Relaxed crystal structures

FeZn3 (Pm-3m), relaxed in r2SCAN:
{"group": "Pm-3m", "cell": {"a": 3.734}, "sites": [["Fe", "1a", 0, 0, 0], ["Zn", "3c", 0, 0.5, 0.5]]}

FeZn3 (R-3m), relaxed in r2SCAN:
{"group": "R-3m", "cell": {"a": 5.28, "c": 19.552}, "sites": [["Fe", "3a", 0, 0, 0], ["Fe", "6c", 0, 0, 0.2231], ["Zn", "9e", 0.5, 0, 0], ["Zn", "18h", 0.5027, 0.4973, 0.2217]]}

FeZn3 (Pmmn), relaxed in r2SCAN:
{"group": "Pmmn", "origin": 1, "cell": {"a": 5.23, "b": 4.33, "c": 4.703}, "sites": [["Fe", "2a", 0, 0, 0.6566], ["Zn", "2b", 0, 0.5, 0.3427], ["Zn", "4f", 0.2455, 0, 0.1607]]}

FeZn3 (R-3m), relaxed in r2SCAN:
{"group": "R-3m", "cell": {"a": 5.281, "c": 32.675}, "sites": [["Fe", "3a", 0, 0, 0], ["Fe", "6c", 0, 0, 0.1329], ["Fe", "6c", 0, 0, 0.2675], ["Zn", "9e", 0.5, 0, 0], ["Zn", "18h", 0.5032, 0.4968, 0.1332], ["Zn", "18h", 0.5022, 0.4978, 0.2664]]}
